Relaxed structures: Fddd BaAu2P4(001) on P63/mmc MoS2(0001)

3 cells of BaAu2P4(001) on 10 of MoS2(0001), with [110] along [1-100]; the film is strained by +1.9% and −1.5% in the plane and +0.1% along its normal. The learned potential PET-MAD placed the film on the substrate, for up to three pairs of terminations. DFT then relaxed up to 6 Å on each side of the interface, with the rest of the substrate held and the rest of the film rigid, and the same atoms of each slab alone.

The interface (30 Au, 15 Ba, 40 Mo, 60 P and 80 S atoms), relaxed in r2SCAN+rVV10:
225
Lattice="0 5.4989 0 -15.8738 0 0 0 0 64" pbc="T T F"
S -14.288 0.918 6.974
S -11.113 0.918 6.974
S -7.938 0.918 6.974
S -4.763 0.918 6.974
S -1.589 0.918 6.974
S -12.7 3.667 6.974
S -9.525 3.667 6.974
S -6.351 3.667 6.974
S -3.176 3.667 6.974
S -0.001 3.667 6.974
Mo -12.701 1.833 8.53
Mo -9.527 1.833 8.53
Mo -6.352 1.833 8.53
Mo -3.177 1.833 8.53
Mo -0.002 1.833 8.53
Mo -14.289 4.583 8.53
Mo -11.114 4.583 8.53
Mo -7.939 4.583 8.53
Mo -4.764 4.583 8.53
Mo -1.59 4.583 8.53
S -14.289 0.918 10.085
S -11.114 0.918 10.085
S -7.939 0.918 10.085
S -4.764 0.918 10.085
S -1.589 0.918 10.085
S -12.701 3.668 10.085
S -9.526 3.668 10.085
S -6.352 3.668 10.085
S -3.177 3.668 10.085
S -0.002 3.668 10.085
S -12.699 1.833 13.135
S -9.524 1.833 13.135
S -6.349 1.833 13.135
S -3.175 1.833 13.135
S 0 1.833 13.135
S -14.287 4.582 13.135
S -11.112 4.582 13.135
S -7.937 4.582 13.135
S -4.762 4.582 13.135
S -1.587 4.582 13.135
Mo -14.287 0.916 14.691
Mo -11.112 0.916 14.691
Mo -7.937 0.916 14.691
Mo -4.762 0.916 14.691
Mo -1.587 0.916 14.691
Mo -12.699 3.666 14.691
Mo -9.524 3.666 14.691
Mo -6.349 3.666 14.691
Mo -3.175 3.666 14.691
Mo 0 3.666 14.691
S -12.699 1.833 16.246
S -9.524 1.833 16.246
S -6.349 1.833 16.246
S -3.175 1.833 16.246
S 0 1.833 16.246
S -14.287 4.582 16.246
S -11.112 4.582 16.246
S -7.937 4.582 16.246
S -4.762 4.582 16.246
S -1.587 4.582 16.246
S -14.287 0.916 19.336
S -11.112 0.916 19.336
S -7.937 0.916 19.336
S -4.762 0.916 19.336
S -1.587 0.916 19.336
S -12.699 3.666 19.336
S -9.524 3.666 19.336
S -6.349 3.666 19.336
S -3.175 3.666 19.336
S 0 3.666 19.336
Mo -12.699 1.833 20.892
Mo -9.524 1.833 20.892
Mo -6.349 1.833 20.892
Mo -3.175 1.833 20.892
Mo 0 1.833 20.892
Mo -14.287 4.582 20.892
Mo -11.112 4.582 20.892
Mo -7.937 4.582 20.892
Mo -4.762 4.582 20.892
Mo -1.587 4.582 20.892
S -14.287 0.916 22.448
S -11.112 0.916 22.448
S -7.937 0.916 22.448
S -4.762 0.916 22.448
S -1.587 0.916 22.448
S -12.699 3.666 22.448
S -9.524 3.666 22.448
S -6.349 3.666 22.448
S -3.175 3.666 22.448
S 0 3.666 22.448
S -15.846 1.84 25.529
S -12.686 1.839 25.52
S -9.502 1.844 25.505
S -6.312 1.842 25.515
S -3.145 1.848 25.527
S -14.264 4.592 25.526
S -11.094 4.586 25.511
S -7.907 4.589 25.509
S -4.729 4.593 25.524
S -1.562 4.592 25.527
Mo -14.262 0.922 27.09
Mo -11.094 0.919 27.062
Mo -7.903 0.926 27.057
Mo -4.731 0.927 27.079
Mo -1.56 0.93 27.079
Mo -15.847 3.672 27.08
Mo -12.675 3.672 27.076
Mo -9.501 3.683 27.065
Mo -6.32 3.672 27.071
Mo -3.148 3.678 27.087
S -12.666 1.839 28.632
S -9.5 1.838 28.577
S -6.321 1.839 28.64
S -3.145 1.844 28.64
S -14.26 4.581 28.638
S -11.086 4.59 28.639
S -7.904 4.6 28.617
S -4.742 4.595 28.636
S -1.554 4.599 28.631
S -15.849 1.842 28.653
P -9.799 1.842 31.282
Au -9.001 5.147 31.49
P -13.233 0.589 31.634
P -2.692 4.211 31.556
Au -3.511 0.895 31.824
Au -14.045 2.764 31.883
P -8.233 2.961 32.045
P -4.246 3.093 32.392
P -14.772 4.938 32.488
Ba -6.401 0.361 33.272
Ba -0.958 2.162 33.329
Ba -11.416 3.995 33.289
P -9.393 1.095 35.08
P -14.109 1.451 35.109
P -4.167 2.999 35.084
P -8.822 3.216 35.118
P -14.771 4.857 35.088
P -3.597 5.119 35.084
Au -11.758 1.252 35.232
Au -6.496 3.096 35.298
Au -1.25 4.953 35.265
Au -6.493 0.349 36.955
Au -1.202 2.182 36.955
Au -11.785 4.015 36.955
P -4.147 0.21 37.137
P -8.841 0.473 37.136
P -14.729 2.043 37.137
P -3.55 2.306 37.136
P -9.438 3.876 37.137
P -14.133 4.139 37.136
Ba -11.776 1.264 38.856
Ba -6.484 3.097 38.856
Ba -1.193 4.93 38.856
P -8.219 0.041 40.566
P -4.747 0.649 40.574
P -2.928 1.874 40.566
P -15.33 2.482 40.574
P -13.511 3.707 40.566
P -10.039 4.315 40.574
Au -14.422 0.343 40.727
Au -9.131 2.176 40.727
Au -3.84 4.009 40.727
Au -11.779 1.261 42.452
Au -6.488 3.094 42.452
Au -1.196 4.927 42.452
P -5.574 0.958 42.608
P -2.103 1.568 42.604
P -0.282 2.79 42.608
P -12.686 3.401 42.604
P -10.865 4.623 42.608
P -7.394 5.234 42.604
Ba -14.424 0.345 44.322
Ba -9.133 2.178 44.322
Ba -3.841 4.011 44.322
P -1.5 1.127 46.039
P -6.191 1.39 46.043
P -12.083 2.96 46.039
P -0.9 3.222 46.043
P -6.791 4.793 46.039
P -11.483 5.056 46.043
Au -3.846 1.266 46.222
Au -14.428 3.099 46.222
Au -9.137 4.932 46.222
Au -14.43 0.349 47.891
Au -9.139 2.182 47.891
Au -3.848 4.015 47.891
P -12.084 0.21 48.074
P -0.905 0.473 48.072
P -6.792 2.043 48.074
P -11.487 2.306 48.072
P -1.501 3.876 48.074
P -6.196 4.139 48.072
Ba -3.839 1.264 49.792
Ba -14.421 3.097 49.792
Ba -9.13 4.93 49.792
P -0.282 0.041 51.502
P -12.684 0.649 51.51
P -10.865 1.874 51.502
P -7.393 2.482 51.51
P -5.574 3.707 51.502
P -2.102 4.315 51.51
Au -6.486 0.343 51.664
Au -1.194 2.176 51.664
Au -11.777 4.009 51.664
Au -3.83 1.276 53.386
Au -14.412 3.108 53.386
Au -9.121 4.941 53.386
P -10.065 1.572 53.533
P -4.774 3.405 53.533
P -15.357 5.238 53.533
P -13.525 0.955 53.553
P -8.234 2.788 53.553
P -2.943 4.621 53.553
Ba -6.442 0.291 55.273
Ba -1.151 2.124 55.273
Ba -11.733 3.957 55.273
P -13.845 1.167 56.54
P -8.553 3 56.54
P -3.262 4.833 56.54
Au -11.536 1.204 57.012
Au -6.244 3.037 57.012
Au -0.953 4.869 57.012
P -9.206 1.153 57.177
P -3.915 2.986 57.177
P -14.498 4.819 57.177

The strained slab of Fddd BaAu2P4(001) alone (30 Au, 15 Ba and 60 P atoms), relaxed in r2SCAN+rVV10:
105
Lattice="0 5.4989 0 -15.8738 0 0 0 0 40.32" pbc="T T F"
P -15.321 0.144 7.261
P -2.886 4.244 7.263
P -8.142 2.302 7.387
Au -3.661 0.928 7.593
Au -14.539 3.465 7.635
Au -8.899 4.469 7.827
P -4.413 3.128 8.108
P -13.82 1.258 8.158
P -9.607 1.178 8.357
Ba -6.313 0.359 9.261
Ba -1.191 2.18 9.254
Ba -11.803 4.045 9.259
P -9.484 1.184 11.021
P -14.144 1.383 11.025
P -4.197 3.004 11.031
P -8.903 3.303 11.019
P -14.716 4.763 11.018
P -3.555 5.103 11.04
Au -11.814 1.28 11.241
Au -6.553 3.134 11.202
Au -1.202 4.922 11.182
Au -6.513 0.369 12.889
Au -1.221 2.202 12.889
Au -11.804 4.035 12.889
P -4.166 0.23 13.071
P -8.861 0.494 13.07
P -14.749 2.063 13.071
P -3.57 2.327 13.07
P -9.457 3.896 13.071
P -14.152 4.16 13.07
Ba -11.795 1.285 14.79
Ba -6.504 3.118 14.79
Ba -1.212 4.951 14.79
P -8.239 0.062 16.5
P -4.766 0.669 16.508
P -2.947 1.895 16.5
P -15.349 2.502 16.508
P -13.53 3.728 16.5
P -10.058 4.335 16.508
Au -14.442 0.363 16.661
Au -9.15 2.196 16.661
Au -3.859 4.029 16.661
Au -11.798 1.282 18.385
Au -6.507 3.115 18.385
Au -1.216 4.947 18.385
P -5.593 0.978 18.542
P -2.123 1.589 18.538
P -0.302 2.811 18.542
P -12.705 3.422 18.538
P -10.884 4.644 18.542
P -7.414 5.255 18.538
Ba -14.443 0.366 20.256
Ba -9.152 2.199 20.256
Ba -3.861 4.032 20.256
P -1.519 1.148 21.973
P -6.211 1.41 21.977
P -12.102 2.981 21.973
P -0.919 3.243 21.977
P -6.811 4.814 21.973
P -11.502 5.076 21.977
Au -3.865 1.287 22.156
Au -14.448 3.12 22.156
Au -9.157 4.953 22.156
Au -14.45 0.369 23.825
Au -9.158 2.202 23.825
Au -3.867 4.035 23.825
P -12.103 0.23 24.007
P -0.924 0.494 24.006
P -6.812 2.063 24.007
P -11.506 2.327 24.006
P -1.52 3.896 24.007
P -6.215 4.16 24.006
Ba -3.858 1.285 25.726
Ba -14.441 3.118 25.726
Ba -9.149 4.951 25.726
P -0.302 0.062 27.436
P -12.703 0.669 27.444
P -10.884 1.895 27.436
P -7.412 2.502 27.444
P -5.593 3.728 27.436
P -2.121 4.335 27.444
Au -6.505 0.363 27.597
Au -1.214 2.196 27.597
Au -11.796 4.029 27.597
Au -3.849 1.296 29.32
Au -14.432 3.129 29.32
Au -9.14 4.962 29.32
P -13.544 0.976 29.487
P -10.085 1.593 29.467
P -8.253 2.809 29.487
P -4.793 3.426 29.467
P -2.962 4.642 29.487
P -15.376 5.259 29.467
Ba -6.462 0.312 31.207
Ba -1.17 2.145 31.207
Ba -11.753 3.978 31.207
P -13.864 1.188 32.474
P -8.573 3.021 32.474
P -3.281 4.854 32.474
Au -11.555 1.224 32.946
Au -6.264 3.057 32.946
Au -0.972 4.89 32.946
P -9.226 1.173 33.111
P -3.934 3.006 33.111
P -14.517 4.839 33.111
